Relaxed structures from a DFT study of these cases:
- tricarbonyl(trimethylenemethane)ruthenium adsorbed on a full inhibitor layer of acetic acid (bound by AcOH → C2H3O2* + ½ H2; 5.6 per nm²) on bare TiN(100)
- the reaction Ru(tmm)(CO)3 → Ru(tmm)(CO)2* + CO* (Ru(tmm)(CO)3 = tricarbonyl(trimethylenemethane)ruthenium) at a full inhibitor layer of acetic acid (bound by AcOH → C2H3O2* + ½ H2; 5.6 per nm²) on bare TiN(100)
- the reaction [C2H3O2]* + Ru(tmm)(CO)3 → [C2H3O2]Ru(tmm)(CO)2* + CO (Ru(tmm)(CO)3 = tricarbonyl(trimethylenemethane)ruthenium) at a full inhibitor layer of acetic acid (bound by AcOH → C2H3O2* + ½ H2; 5.6 per nm²) on bare TiN(100)
- tricarbonyl(trimethylenemethane)ruthenium adsorbed on a full inhibitor layer of acetic acid (bound by AcOH → C2H3O2* + ½ H2; 5.6 per nm²), less one molecule per cell, on bare TiN(100)
- the reaction [C2H3O2]* + Ru(tmm)(CO)3 → [C2H3O2]Ru(tmm)(CO)2* + CO (Ru(tmm)(CO)3 = tricarbonyl(trimethylenemethane)ruthenium) at a full inhibitor layer of acetic acid (bound by AcOH → C2H3O2* + ½ H2; 5.6 per nm²), less one molecule per cell, on bare TiN(100)
- the reaction Ru(tmm)(CO)3 → Ru(tmm)(CO)2* + CO* (Ru(tmm)(CO)3 = tricarbonyl(trimethylenemethane)ruthenium) at a full inhibitor layer of acetic acid (bound by AcOH → C2H3O2* + ½ H2; 5.6 per nm²), less one molecule per cell, on bare TiN(100)

They can include metastable forms and reference structures, such as a clean host or a free molecule. Learned potentials proposed many of the starting structures, and made any amorphous part.

A slab (C25H33N80O21RuTi80), relaxed in r2SCAN+rVV10 with the first 80 atoms held:
240
Lattice="13.3585 0 0 0 13.3585 0 0 0 27.5" pbc="T T F"
N 0 0 6
N 6.679 0 6
Ti 4.676 0.668 6
Ti 11.355 0.668 6
N 2.672 1.336 6
N 9.351 1.336 6
Ti 0.668 2.004 6
Ti 7.347 2.004 6
N 5.343 2.672 6
N 12.023 2.672 6
Ti 3.34 3.34 6
Ti 10.019 3.34 6
N 1.336 4.008 6
N 8.015 4.008 6
Ti 6.011 4.676 6
Ti 12.691 4.676 6
N 4.008 5.343 6
N 10.687 5.343 6
Ti 2.004 6.011 6
Ti 8.683 6.011 6
N 0 6.679 6
N 6.679 6.679 6
Ti 4.676 7.347 6
Ti 11.355 7.347 6
N 2.672 8.015 6
N 9.351 8.015 6
Ti 0.668 8.683 6
Ti 7.347 8.683 6
N 5.343 9.351 6
N 12.023 9.351 6
Ti 3.34 10.019 6
Ti 10.019 10.019 6
N 1.336 10.687 6
N 8.015 10.687 6
Ti 6.011 11.355 6
Ti 12.691 11.355 6
N 4.008 12.023 6
N 10.687 12.023 6
Ti 2.004 12.691 6
Ti 8.683 12.691 6
Ti 0 0 8.112
Ti 6.679 0 8.112
N 4.676 0.668 8.112
N 11.355 0.668 8.112
Ti 2.672 1.336 8.112
Ti 9.351 1.336 8.112
N 0.668 2.004 8.112
N 7.347 2.004 8.112
Ti 5.343 2.672 8.112
Ti 12.023 2.672 8.112
N 3.34 3.34 8.112
N 10.019 3.34 8.112
Ti 1.336 4.008 8.112
Ti 8.015 4.008 8.112
N 6.011 4.676 8.112
N 12.691 4.676 8.112
Ti 4.008 5.343 8.112
Ti 10.687 5.343 8.112
N 2.004 6.011 8.112
N 8.683 6.011 8.112
Ti 0 6.679 8.112
Ti 6.679 6.679 8.112
N 4.676 7.347 8.112
N 11.355 7.347 8.112
Ti 2.672 8.015 8.112
Ti 9.351 8.015 8.112
N 0.668 8.683 8.112
N 7.347 8.683 8.112
Ti 5.343 9.351 8.112
Ti 12.023 9.351 8.112
N 3.34 10.019 8.112
N 10.019 10.019 8.112
Ti 1.336 10.687 8.112
Ti 8.015 10.687 8.112
N 6.011 11.355 8.112
N 12.691 11.355 8.112
Ti 4.008 12.023 8.112
Ti 10.687 12.023 8.112
N 2.004 12.691 8.112
N 8.683 12.691 8.112
Ti 4.677 0.674 10.219
N 2.673 1.344 10.25
N 9.355 1.333 10.215
Ti 0.664 2.005 10.233
Ti 7.364 1.993 10.235
N 5.347 2.672 10.246
N 12.02 2.672 10.247
Ti 3.338 3.349 10.221
Ti 6.015 4.674 10.211
Ti 1.998 6.012 10.23
Ti 8.686 6 10.227
Ti 11.361 7.342 10.229
Ti 4.665 7.355 10.222
Ti 0.667 8.687 10.226
Ti 7.344 8.673 10.22
Ti 3.342 10.024 10.23
Ti 10.013 10.014 10.218
Ti 6.013 11.353 10.213
Ti 12.69 11.36 10.217
Ti 2.011 12.7 10.22
N 0 0.002 10.257
Ti 11.344 0.664 10.261
Ti 10.016 3.332 10.263
N 1.332 4.009 10.264
N 8.018 4.001 10.259
Ti 12.689 4.68 10.259
N 4.007 5.349 10.252
N 10.688 5.34 10.271
N 0.002 6.68 10.266
N 6.676 6.676 10.252
N 2.667 8.02 10.259
N 9.351 8.007 10.251
N 5.342 9.352 10.254
N 12.02 9.352 10.255
N 1.339 10.692 10.25
N 8.013 10.682 10.251
N 4.01 12.026 10.254
N 10.684 12.019 10.259
Ti 8.686 12.694 10.252
N 6.681 13.357 10.254
N 6.011 4.675 12.244
N 6.01 11.354 12.245
N 12.692 11.358 12.25
N 4.67 0.702 12.283
Ti 9.35 1.303 12.32
N 0.659 1.991 12.298
N 7.34 1.981 12.287
Ti 12.015 2.673 12.298
N 3.368 3.36 12.291
N 2.016 5.993 12.302
N 8.653 5.991 12.3
N 4.658 7.378 12.288
N 11.376 7.362 12.296
N 7.352 8.645 12.279
N 0.656 8.721 12.285
N 9.991 9.994 12.283
N 2.038 12.713 12.28
N 11.373 0.645 12.36
Ti 2.68 1.358 12.35
Ti 5.361 2.677 12.351
N 10.014 3.352 12.364
Ti 1.346 4.003 12.373
Ti 8.013 3.993 12.371
N 12.695 4.683 12.39
Ti 4.011 5.347 12.356
Ti 10.679 5.35 12.399
Ti 0.009 6.677 12.387
Ti 6.669 6.666 12.357
Ti 2.668 8.03 12.373
Ti 9.342 8.001 12.352
Ti 5.342 9.356 12.363
Ti 12.02 9.36 12.363
N 3.344 10.031 12.353
Ti 1.343 10.704 12.352
Ti 8.013 10.68 12.361
Ti 4.013 12.037 12.362
Ti 10.689 12.007 12.377
N 8.671 12.655 12.359
Ti 6.669 13.349 12.364
Ti 13.356 13.353 12.371
O 2.607 1.676 14.405
O 5.65 2.837 14.392
O 1.571 3.677 14.414
O 7.68 3.808 14.405
O 4.303 5.563 14.378
O 10.465 5.712 14.444
O 6.319 6.558 14.388
O 0.292 6.972 14.406
O 9.435 7.712 14.369
O 2.316 7.948 14.386
O 5.686 9.499 14.384
O 11.826 9.658 14.385
O 7.714 10.469 14.378
O 1.236 11.032 14.362
O 10.801 11.657 14.392
O 4.301 12.268 14.387
O 0.262 13.056 14.408
O 6.329 13.239 14.387
C 9.314 1.177 14.493
O 12.009 2.55 14.5
C 5.25 6.176 14.948
C 1.225 7.633 14.946
C 2.135 2.697 14.974
C 6.666 3.31 14.975
C 9.879 6.698 14.98
C 6.718 9.95 14.956
C 11.222 10.609 14.962
C 0.866 12.088 14.953
C 5.272 12.839 14.958
O 9.302 1.063 15.623
C 12.418 2.545 15.583
H 12.401 5.365 16.209
H 0.861 9.235 16.225
C 1.013 8.159 16.335
C 5.068 6.522 16.398
H 4.642 7.529 16.421
C 10.944 10.469 16.429
C 1.152 12.165 16.424
C 5.158 13.104 16.432
H 4.822 0.78 16.537
C 2.225 2.73 16.482
C 6.686 3.247 16.478
C 9.665 6.66 16.467
C 6.779 9.84 16.454
H 9.96 9.999 16.512
H 9.008 5.818 16.694
H 7.211 8.865 16.692
H 1.985 11.511 16.673
H 1.369 13.192 16.709
H 3.15 2.268 16.828
H 7.074 2.267 16.767
H 9.208 7.584 16.811
H 0.14 7.716 16.804
H 1.447 2.034 16.904
H 5.677 3.348 16.877
H 2.144 3.743 16.863
H 7.344 4.009 16.889
H 4.37 5.838 16.876
H 6.023 6.541 16.92
H 1.908 8.013 16.942
H 11.676 9.819 16.906
H 5.78 9.884 16.884
H 7.42 10.615 16.869
H 10.899 11.443 16.913
H 4.427 12.446 16.895
H 6.131 13.018 16.913
C 13.006 5.041 17.048
H 10.609 6.494 16.984
H 0.268 11.839 16.978
H 0.655 5.44 17.082
H 10.549 4.061 17.217
Ru 12.987 2.82 17.333
C 11.213 3.784 18.025
C 12.565 1.123 18.054
C 12.407 4.573 18.25
O 12.155 0.153 18.517
H 10.746 3.297 18.874
C 13.275 4.005 19.23
H 0.917 4.409 19.341
H 12.843 3.555 20.115

A slab (C18H27N80O18Ti80), relaxed in r2SCAN+rVV10 with the first 80 atoms held:
223
Lattice="13.3585 0 0 0 13.3585 0 0 0 25" pbc="T T F"
N 0 0 6
N 6.679 0 6
Ti 4.676 0.668 6
Ti 11.355 0.668 6
N 2.672 1.336 6
N 9.351 1.336 6
Ti 0.668 2.004 6
Ti 7.347 2.004 6
N 5.343 2.672 6
N 12.023 2.672 6
Ti 3.34 3.34 6
Ti 10.019 3.34 6
N 1.336 4.008 6
N 8.015 4.008 6
Ti 6.011 4.676 6
Ti 12.691 4.676 6
N 4.008 5.343 6
N 10.687 5.343 6
Ti 2.004 6.011 6
Ti 8.683 6.011 6
N 0 6.679 6
N 6.679 6.679 6
Ti 4.676 7.347 6
Ti 11.355 7.347 6
N 2.672 8.015 6
N 9.351 8.015 6
Ti 0.668 8.683 6
Ti 7.347 8.683 6
N 5.343 9.351 6
N 12.023 9.351 6
Ti 3.34 10.019 6
Ti 10.019 10.019 6
N 1.336 10.687 6
N 8.015 10.687 6
Ti 6.011 11.355 6
Ti 12.691 11.355 6
N 4.008 12.023 6
N 10.687 12.023 6
Ti 2.004 12.691 6
Ti 8.683 12.691 6
Ti 0 0 8.112
Ti 6.679 0 8.112
N 4.676 0.668 8.112
N 11.355 0.668 8.112
Ti 2.672 1.336 8.112
Ti 9.351 1.336 8.112
N 0.668 2.004 8.112
N 7.347 2.004 8.112
Ti 5.343 2.672 8.112
Ti 12.023 2.672 8.112
N 3.34 3.34 8.112
N 10.019 3.34 8.112
Ti 1.336 4.008 8.112
Ti 8.015 4.008 8.112
N 6.011 4.676 8.112
N 12.691 4.676 8.112
Ti 4.008 5.343 8.112
Ti 10.687 5.343 8.112
N 2.004 6.011 8.112
N 8.683 6.011 8.112
Ti 0 6.679 8.112
Ti 6.679 6.679 8.112
N 4.676 7.347 8.112
N 11.355 7.347 8.112
Ti 2.672 8.015 8.112
Ti 9.351 8.015 8.112
N 0.668 8.683 8.112
N 7.347 8.683 8.112
Ti 5.343 9.351 8.112
Ti 12.023 9.351 8.112
N 3.34 10.019 8.112
N 10.019 10.019 8.112
Ti 1.336 10.687 8.112
Ti 8.015 10.687 8.112
N 6.011 11.355 8.112
N 12.691 11.355 8.112
Ti 4.008 12.023 8.112
Ti 10.687 12.023 8.112
N 2.004 12.691 8.112
N 8.683 12.691 8.112
Ti 11.366 0.642 10.232
Ti 4.672 0.67 10.222
N 9.354 1.331 10.238
Ti 0.68 2.002 10.22
Ti 7.338 1.999 10.214
N 5.343 2.673 10.247
N 12.022 2.672 10.242
Ti 3.343 3.349 10.222
Ti 10.011 3.362 10.229
Ti 6.02 4.676 10.213
Ti 12.698 4.692 10.24
Ti 2.001 6.013 10.227
Ti 8.682 6.003 10.226
Ti 11.357 7.338 10.231
Ti 4.665 7.356 10.224
Ti 0.667 8.688 10.231
Ti 7.347 8.677 10.226
Ti 3.341 10.025 10.235
Ti 10.017 10.016 10.225
Ti 6.011 11.353 10.217
Ti 12.692 11.358 10.22
Ti 2.003 12.699 10.225
Ti 8.676 12.668 10.23
N 0.003 0.001 10.255
N 2.676 1.343 10.253
N 1.336 4.009 10.26
N 8.014 4.001 10.253
N 4.009 5.349 10.252
N 10.689 5.345 10.263
N 0.003 6.685 10.263
N 6.676 6.679 10.253
N 2.667 8.021 10.261
N 9.352 8.008 10.258
N 12.021 9.35 10.258
N 5.342 9.352 10.257
N 1.339 10.692 10.258
N 8.013 10.678 10.255
N 4.007 12.026 10.256
N 10.683 12.016 10.257
N 6.679 13.355 10.252
Ti 9.357 1.319 12.224
Ti 12.016 2.672 12.229
N 6.013 4.673 12.244
N 6.012 11.355 12.247
N 4.67 0.703 12.286
N 0.644 1.995 12.294
N 7.365 1.97 12.285
N 3.368 3.36 12.294
N 2.017 5.99 12.295
N 8.654 5.987 12.298
N 4.659 7.377 12.288
N 11.378 7.359 12.296
N 7.355 8.645 12.289
N 0.655 8.72 12.297
N 9.989 9.995 12.288
N 12.688 11.36 12.25
N 2.034 12.716 12.287
Ti 13.352 0.001 12.37
N 11.352 0.669 12.379
Ti 2.677 1.36 12.362
Ti 5.357 2.676 12.351
N 10.02 3.325 12.368
Ti 1.342 4.003 12.375
Ti 8.017 3.989 12.363
N 12.691 4.669 12.374
Ti 4.011 5.346 12.354
Ti 10.685 5.34 12.386
Ti 0.007 6.677 12.383
Ti 6.67 6.665 12.36
Ti 2.663 8.033 12.375
Ti 9.345 7.993 12.367
Ti 5.341 9.357 12.368
Ti 12.02 9.36 12.365
N 3.342 10.032 12.365
Ti 1.342 10.708 12.369
Ti 8.013 10.673 12.365
Ti 4.012 12.041 12.365
Ti 10.682 12.017 12.374
N 8.681 12.686 12.365
Ti 6.679 13.351 12.362
O 2.572 1.686 14.398
O 5.663 2.822 14.382
O 1.521 3.675 14.395
O 7.7 3.777 14.394
O 4.305 5.548 14.374
O 10.506 5.676 14.394
O 6.321 6.544 14.39
O 0.316 6.885 14.39
O 9.475 7.675 14.399
O 2.329 7.889 14.395
O 5.695 9.485 14.39
O 11.822 9.656 14.387
O 7.723 10.455 14.383
O 1.218 11.054 14.387
O 10.797 11.656 14.389
O 4.31 12.262 14.384
O 0.214 13.065 14.388
O 6.339 13.232 14.386
C 5.258 6.147 14.95
C 2.081 2.699 14.973
C 6.69 3.273 14.964
C 9.977 6.667 14.974
C 1.295 7.441 14.968
C 6.743 9.901 14.959
C 11.217 10.61 14.958
C 0.804 12.101 14.959
C 5.291 12.813 14.958
C 5.092 6.45 16.411
C 6.852 9.694 16.443
C 10.935 10.467 16.426
C 1.057 12.239 16.433
C 5.197 13.016 16.444
C 2.131 2.741 16.474
C 6.726 3.171 16.464
C 9.929 6.613 16.474
H 4.674 7.459 16.469
C 1.189 7.609 16.456
H 9.97 9.959 16.505
H 1.907 12.918 16.546
H 4.831 0.675 16.603
H 0.453 8.396 16.642
H 7.304 8.709 16.594
H 7.13 2.188 16.72
H 2.221 3.771 16.816
H 9.227 5.827 16.76
H 2.948 2.13 16.851
H 1.19 2.337 16.857
H 5.721 3.243 16.876
H 7.379 3.93 16.888
H 4.393 5.757 16.875
H 10.91 6.332 16.859
H 6.052 6.448 16.923
H 0.816 6.691 16.908
H 9.609 7.562 16.895
H 2.144 7.901 16.887
H 5.868 9.694 16.908
H 11.688 9.851 16.912
H 7.499 10.445 16.891
H 1.31 11.278 16.877
H 10.848 11.442 16.901
H 4.492 12.316 16.887
H 0.198 12.691 16.926
H 6.179 12.934 16.906
